Relaxed surfaces of CaGa2S4 (P21/c)

Miller indices refer to the conventional cell with roughly a = 7.2 Å, b = 27.1 Å, c = 6.8 Å, beta = 109.4°. A slab's termination, or an adsorbate's site, needn't be the most stable one. Unless it was free, the lattice is the bulk crystal's, which may come from another functional.

A (111) slab (24 Ca, 48 Ga and 96 S atoms), relaxed in r2SCAN with the first 62 atoms held:
168
Lattice="11.5296 0 0 5.5209 27.44 0 0 0 28.1226" pbc="T T F"
S 10.2 0.608 11.837
S 3.407 12.442 11.777
S 8.979 21.772 11.893
S 4.014 1.428 12.198
S 9.586 10.758 12.314
S 14.323 22.592 12.254
S 12.346 26.046 12.55
S 9.775 7.187 12.63
Ca 6.77 19.923 12.698
Ga 7.684 23.437 12.796
S 6.218 15.036 12.943
S 3.853 19.139 12.888
Ca 11.537 23.257 12.851
Ga 10.254 5.016 12.992
S 11.562 14.147 13.047
S 9.311 18.229 13.028
Ga 16.111 23.752 12.989
S 0.922 4.505 13.054
Ga 7.519 7.314 13.139
Ga 11.509 18.7 13.238
S 4.143 8.745 13.28
Ga 4.924 13.179 13.316
Ga 13.351 12.822 13.408
Ca 8.777 13.336 13.422
S 6.379 5.334 13.456
Ga 14.244 20.939 13.773
S 9.246 24.662 13.81
S 7.014 1.927 13.901
Ca 3.463 6.027 13.867
S 6.485 11.711 13.926
S 1.383 0.246 14.065
S 6.09 22.348 14.058
S 12.517 10.884 14.197
S 11.988 20.668 14.221
Ca 4.01 16.568 14.256
S 15.277 25.373 14.313
Ga 4.758 1.656 14.35
Ca 10.225 9.259 14.701
Ga 5.651 9.773 14.714
S 12.622 17.261 14.667
Ga 2.549 9.415 14.807
S 3.329 13.849 14.842
Ga 7.493 3.895 14.885
Ga 11.483 15.281 14.984
S 9.691 4.366 15.095
S 7.44 8.448 15.076
Ga 8.748 17.578 15.13
S 6.551 18.09 15.068
Ga 8.411 26.282 15.133
S 3.619 3.456 15.235
S 12.783 7.559 15.18
Ga 16.839 26.597 15.327
Ca 12.985 26.778 15.272
Ca 0.702 2.672 15.424
S 9.227 15.408 15.492
S 12.176 23.988 15.573
S 9.416 11.837 15.808
S 4.679 0.003 15.868
S 14.988 21.167 15.925
S 10.023 0.822 16.229
S 4.065 10.152 16.346
S 8.802 21.986 16.286
S 11.497 25.022 7.252
S 8.726 13.388 7.531
S 14.344 22.34 7.91
S 8.096 23.255 8.365
Ga 13.08 24.088 8.546
S 3.779 7.907 8.759
S 11.664 15.716 8.823
S 9.653 19.747 8.83
Ga 10.023 24.419 8.805
Ga 10.304 13.943 9.038
S 14.835 18.654 8.967
Ca 12.344 20.756 8.98
S 6.691 5.127 9.105
S 5.266 14.586 9.051
Ca 5.056 23.436 9.072
S 9.644 9.301 9.173
Ga 7.31 13.502 9.231
S 11.94 5.979 9.459
S 14.702 25.449 9.505
Ga 4.909 6.185 9.6
S 11.869 12.304 9.558
Ga 5.319 19.115 9.633
Ga 8.499 21.445 9.64
Ga 1.762 7.676 9.739
Ca 13.82 14.249 9.691
S 1.035 2.487 9.86
Ca 8.946 6.704 9.94
S 6.886 0.916 9.953
S 6.504 11.45 9.972
Ca 9.75 17.226 10.115
S 6.119 21.077 10.105
S 11.528 23.15 10.079
S 9.224 26.163 10.101
Ga 11.067 10.458 10.532
Ga 8.096 10.068 10.682
S 6.648 17.676 10.656
Ga 10.562 2.426 10.769
Ga 1.522 4.494 10.817
Ca 4.351 9.965 10.821
S 8.776 14.479 10.768
Ga 5.406 15.748 10.934
Ga 13.846 26.92 10.969
S 13.008 9.327 11.113
Ga 14.261 18.163 11.117
S 12.11 18.726 11.065
S 9.169 4.084 11.181
S 3.717 5.032 11.157
S 6.745 8.204 11.179
Ga 10.854 27.223 11.21
Ca 6.246 3.246 11.347
Ca 7.077 27.334 11.354
S 6.136 24.569 11.502
S 14.719 16.019 11.613
S 4.283 6.576 16.51
S 6.857 25.465 16.621
Ca 12.756 19.349 16.775
Ca 5.916 22.701 16.769
S 12.257 14.391 16.944
S 9.833 18.51 16.941
Ga 13.669 22.811 16.913
Ga 4.74 4.431 17.006
S 5.993 13.268 17.009
S 3.755 17.562 16.965
S 6.892 3.869 17.058
Ga 2.066 6.847 17.189
Ga 10.677 23.115 17.154
Ca 3.121 12.63 17.302
Ga 5.951 18.101 17.306
S 10.226 8.116 17.354
Ga 10.906 12.527 17.441
Ga 8.44 20.169 17.353
S 12.354 4.919 17.467
Ga 7.934 12.137 17.591
S 1.353 1.517 18.018
Ca 9.252 5.369 18.008
S 15.299 23.871 18.021
S 12.995 26.884 18.044
S 12.498 11.145 18.151
Ca 10.056 15.891 18.183
S 12.116 21.679 18.169
S 6.438 20.107 18.262
Ca 5.182 8.346 18.432
Ga 5.71 14.918 18.383
Ga 10.503 1.15 18.482
Ga 2.153 3.48 18.489
Ga 14.093 16.409 18.522
S 7.133 10.291 18.565
S 9.821 24.586 18.617
S 7.062 16.616 18.664
Ga 11.692 9.093 18.892
S 9.358 13.294 18.95
S 12.311 17.468 19.018
Ca 6.658 1.839 19.143
S 2.206 8.009 19.071
Ga 8.698 8.651 19.084
Ca 7.938 26.599 19.051
S 4.167 3.94 19.155
S 9.349 2.848 19.293
S 7.338 6.878 19.299
Ga 14.5 25.616 19.317
S 3.694 14.688 19.363
Ga 11.443 25.947 19.576
S 16.427 26.779 19.758
S 4.658 0.254 20.213
S 10.276 9.207 20.591
S 13.026 25.013 20.871

A (120) slab (16 Ca, 32 Ga and 64 S atoms), relaxed in r2SCAN with the first 46 atoms held:
112
Lattice="6.8629 0 0 2.0386 30.3966 0 0 0 26.8676" pbc="T T F"
Ga 3.598 4.66 11.266
Ga 2.036 23.459 11.383
S 1.478 3.782 11.5
S 6.574 7.185 11.519
Ca 4.291 8.898 11.512
S 5.014 15.214 11.467
S 3.619 19.048 11.633
S 5.023 2.958 11.845
S 4.962 11.753 11.939
S 7.593 21.688 11.869
S 4.236 23.047 11.938
S 2.918 29.838 11.914
S 6.349 29.691 11.988
S 6.937 18.281 12.091
S 1.582 13.792 12.185
S 7.789 25.26 12.164
S 1.758 10.131 12.3
Ca 2.487 16.551 12.459
Ga 1.016 5.742 12.654
S 3.217 6.433 12.653
Ga 2.86 12.001 12.878
Ca 2.61 1.635 13.018
Ca 5.31 20.666 13.244
Ca 5.257 25.162 13.624
Ca 5.918 13.796 13.85
Ga 5.668 3.43 13.989
S 5.311 8.998 14.215
Ga 7.512 9.689 14.214
Ca 8.08 29.276 14.408
S 6.77 5.3 14.567
S 6.946 1.639 14.683
S 2.778 20.568 14.704
S 3.63 27.547 14.777
S 3.566 3.679 14.929
S 4.217 16.137 14.879
S 6.331 22.781 14.929
S 3.505 12.473 15.023
S 7.649 15.99 14.954
S 2.974 24.139 14.998
S 6.948 26.78 15.235
S 1.954 8.247 15.349
S 3.514 0.217 15.4
Ca 4.237 6.534 15.355
S 7.05 11.649 15.368
Ga 1.668 22.369 15.485
Ga 4.93 10.771 15.602
S 0.608 5.837 7.971
S 2.194 2.428 8.104
Ga 1.347 0.534 8.428
S 5.211 17.532 8.519
Ga 2.645 6.353 8.568
S 4.958 21.124 8.584
S 4.547 29.004 8.627
S 5.998 0.603 8.745
Ca 7.479 21.906 8.714
S 5.975 24.506 8.688
Ca 3.521 26.41 8.743
S 6.564 13.152 8.788
S 1.771 19.519 8.81
S 3.059 12.763 8.948
S 5.677 9.31 8.977
S 2.453 23.846 9.111
S 4.344 5.142 9.17
S 2.448 8.433 9.25
Ca 6.716 3.367 9.271
S 7.906 27.543 9.252
Ga 7.041 7.651 9.364
Ga 3.986 19.139 9.351
Ca 0.962 10.833 9.545
S 1.575 16.265 9.741
Ga 4.525 23.019 9.665
Ga 1.474 14.057 9.86
Ga 4.847 13.278 10.211
Ga 6.307 16.809 10.334
Ga 6.707 25.971 10.331
Ga 8.006 29.537 10.45
Ga 4.608 28.796 10.906
Ga 1.505 19.655 11.066
S 4.635 26.546 11.213
S 5.932 19.282 15.655
Ga 2.199 26.173 15.801
Ga 5.959 17.031 15.962
Ga 2.56 16.291 16.418
Ga 3.86 19.857 16.537
Ga 4.26 29.019 16.533
Ga 3.681 2.153 16.657
Ga 0.191 1.374 17.007
S 2.129 29.563 17.127
Ga 6.042 22.809 17.202
Ca 0.703 4.598 17.322
Ga 1.487 7.78 17.504
Ga 6.581 26.689 17.517
S 6.08 6.998 17.618
Ca 1.812 12.065 17.596
S 2.661 18.285 17.615
S 4.184 10.289 17.698
S 8.114 21.981 17.756
S 5.469 2.668 17.92
S 2.851 6.121 17.89
S 1.964 2.279 18.079
S 2.53 14.828 18.123
Ca 7.046 19.418 18.124
S 1.932 26.309 18.058
S 6.019 16.824 18.24
S 4.592 21.322 18.179
Ca 3.087 23.922 18.153
Ga 5.883 9.079 18.3
S 5.609 24.703 18.283
S 5.356 28.295 18.349
Ga 7.181 14.897 18.44
S 6.334 13.004 18.764
S 1.057 9.595 18.896

A (110) slab (16 Ca, 32 Ga and 64 S atoms), relaxed in r2SCAN with the first 42 atoms held:
112
Lattice="6.8629 0 0 -2.4121 27.9864 0 0 0 28.4406" pbc="T T F"
Ga 2.237 20.946 11.831
S 0.86 3.595 11.942
Ca 4.899 11.349 11.879
S 2.486 13.117 11.898
Ga 3.061 4.269 12.092
Ga 4.448 18.325 12.338
S 3.142 16.491 12.426
Ca 6.649 0.941 12.517
Ca 1.468 8.357 12.634
S 0.135 21.374 12.704
S -0.215 17.802 12.79
Ga 3.585 24.409 12.796
S 4.366 2.614 12.885
Ga 0.153 23.607 12.998
S 5.917 6.81 13.49
Ca 0.859 15.193 13.544
S 3.338 19.912 13.493
S 2.6 5.93 13.647
Ga 0.479 5.022 13.683
S 3.198 10.256 14.191
S -0.233 10.416 14.151
S -1.533 24.434 14.25
S 1.898 24.274 14.29
S 1.478 0.774 14.794
Ga 3.598 1.682 14.758
S 5.19 14.778 14.947
Ca 0.806 19.497 14.897
S 2.611 27.881 14.951
Ga 1.512 11.084 15.442
S -0.289 4.09 15.556
Ga 4.943 10.281 15.645
S 1.531 13.316 15.737
S 1.88 16.888 15.65
Ca 0.198 26.334 15.806
Ca 4.291 5.763 15.924
S -1.477 18.199 16.015
Ga 4.08 16.366 16.103
Ga 1.016 2.435 16.349
S 3.217 3.109 16.499
S -0.821 21.573 16.543
Ga -0.572 13.744 16.609
Ca 3.629 23.341 16.561
S 1.874 27.805 7.247
S 2.11 8.738 7.596
S 5.497 8.345 7.736
S 1.256 2.021 7.964
Ga 6.344 0.513 8.204
S 0.817 13.16 8.261
S -2.19 26.271 8.285
Ga 3.127 1.003 8.824
Ga 3.841 9.269 8.849
Ga 0.413 8.739 8.96
S 4.215 14.977 8.982
S 0.509 16.635 9.084
S 3.999 11.522 9.222
Ga -0.436 14.493 9.433
Ca 3.045 17.308 9.374
Ca -0.221 4.22 9.474
Ca 2.052 26.053 9.464
S 5.209 1.711 9.787
Ga 1.898 11.996 9.854
S 1.531 19.907 9.902
S 4.857 19.159 10.188
S 4.109 5.134 10.302
Ca -0.962 21.712 10.271
Ga -1.305 26.177 10.333
S 0.495 6.811 10.38
Ga 0.079 18.228 10.553
S 0.543 10.324 10.709
S 0.03 24.297 10.708
S 0.134 27.838 10.784
S 3.425 22.803 11.117
S 3.934 8.692 11.183
Ga 3.935 14.652 11.215
Ga 5.257 6.885 11.262
S -0.795 14.008 11.672
S 3.684 26.351 11.652
S 4.844 8.339 16.789
S 2.46 20.682 16.769
Ga 4.593 20.038 17.226
Ga 3.271 27.805 17.179
S 5.103 11.888 17.324
S 4.594 25.999 17.258
S 1.532 6.852 17.656
S 1.635 10.393 17.733
S 1.123 24.366 17.732
Ga 1.587 16.462 17.887
S -0.032 1.57 18.139
Ga 2.97 8.513 18.108
S 1.17 27.88 18.06
Ca 2.627 12.979 18.17
S 3.671 15.531 18.252
S 0.134 14.784 18.539
Ga -0.232 22.694 18.586
S 5.732 4.993 18.653
Ca 4.299 2.484 18.966
Ca -0.387 8.637 18.977
Ga 2.101 20.197 19.007
Ca -1.38 17.383 19.067
S 4.529 23.169 19.219
S 1.157 18.055 19.357
S 4.313 19.714 19.459
Ga 1.252 25.951 19.48
Ga 0.95 5.701 19.617
Ga -2.176 25.421 19.592
Ga 4.596 6.191 20.237
S 3.855 8.42 20.155
S 0.849 21.53 20.179
S 2.821 4.683 20.476
S 3.031 26.346 20.704
S -0.445 25.953 20.845
S -0.208 6.885 21.193

A (010) slab (8 Ca, 16 Ga and 32 S atoms), relaxed in r2SCAN:
56
Lattice="6.8629 0 0 -2.4121 6.8488 0 0 0 41.3775" pbc="T T F"
S 0.024 5.33 7.432
S 1.279 2.141 7.927
Ga 1.705 0.003 8.745
Ga -0.585 1.979 9.043
Ca 1.995 4.717 9.101
S 4.622 3.265 9.645
S 3.97 6.709 9.767
S 0.541 6.701 10.755
Ga 3.591 1.967 11.19
S 1.496 2.962 11.409
Ca 0.59 0.274 12.378
S 4.912 1.847 13.082
Ga 1.52 3.78 13.513
S 3.271 5.194 13.828
S -0.154 5.196 14.043
Ga 4.958 3.782 14.336
S 1.47 1.804 14.706
Ca 4.007 0.329 15.438
S 4.947 2.933 16.42
Ga 0.194 1.99 16.618
S 4.001 6.711 17.154
S 1.293 3.349 18.026
S 0.456 6.778 18.044
Ca -1.234 4.612 18.771
Ga 4.987 0.113 18.934
Ga 2.408 1.839 19.279
S 4.609 2.15 19.894
S 3.344 5.375 20.297
S 1.106 1.474 21.081
S -0.158 4.699 21.483
Ga 2.043 5.01 22.098
Ga -0.537 6.736 22.444
Ca 5.685 2.237 22.607
S 3.994 0.071 23.334
S 3.158 3.5 23.351
S 0.449 0.138 24.223
Ga 4.257 4.859 24.76
S -0.496 3.915 24.957
Ca 0.444 6.52 25.939
S 2.98 5.044 26.672
Ga -0.507 3.067 27.041
S 4.604 1.653 27.335
S 1.18 1.655 27.55
Ga 2.931 3.069 27.865
S -0.462 5.002 28.296
Ca 3.861 6.575 28.999
S 2.955 3.887 29.968
Ga 0.86 4.882 30.187
S 3.909 0.147 30.622
S 0.481 0.14 31.61
S -0.172 3.584 31.733
Ca 2.455 2.132 32.277
Ga 5.035 4.87 32.335
Ga 2.746 6.846 32.633
S 3.172 4.708 33.45
S 4.427 1.519 33.945
